Relaxed structures: Na2MgSnSe4

Films of Na2MgSnSe4 with (100) faces were cut to different thicknesses. Each has the bulk's composition, and bare surfaces. The in-plane lattice was held at the bulk's, and all atoms relaxed.

The (100) surface of Na2MgSnSe4 (I-4), 17.2 Å film, relaxed in PBEsol:
40
Lattice="6.8949 0 0 0 9.6461 0 0 0 30.0772" pbc="T T F"
Se 5.621 5.318 6.692
Se 0.625 9.217 6.973
Sn 6.259 7.287 8.018
Na 6.453 2.295 8.07
Na 3.264 5.442 8.276
Mg 2.208 8.919 8.955
Se 4.56 8.286 9.677
Se 1.099 6.6 9.837
Se 4.864 3.816 10.028
Se 1.588 1.431 10.129
Mg 6.661 5.013 11.441
Sn 3.287 2.594 11.609
Na 6.489 9.506 11.597
Na 3.173 6.781 12.003
Se 1.767 4.22 12.845
Se 4.777 1.477 13.356
Se 5.413 5.825 13.554
Se 1.556 8.67 13.601
Mg 3.447 0.048 15.039
Na 0 3.189 15.039
Na 3.447 4.054 15.039
Sn 0 7.271 15.039
Se 1.481 5.825 16.523
Se 5.339 8.67 16.477
Se 2.118 1.477 16.721
Se 5.128 4.22 17.232
Na 3.722 6.781 18.074
Sn 3.608 2.594 18.468
Na 0.405 9.506 18.48
Mg 0.234 5.013 18.636
Se 5.307 1.431 19.949
Se 2.031 3.816 20.049
Se 5.796 6.6 20.24
Se 2.335 8.286 20.4
Mg 4.687 8.919 21.122
Na 3.631 5.442 21.801
Na 0.442 2.295 22.007
Sn 0.636 7.287 22.059
Se 6.27 9.217 23.104
Se 1.274 5.318 23.385
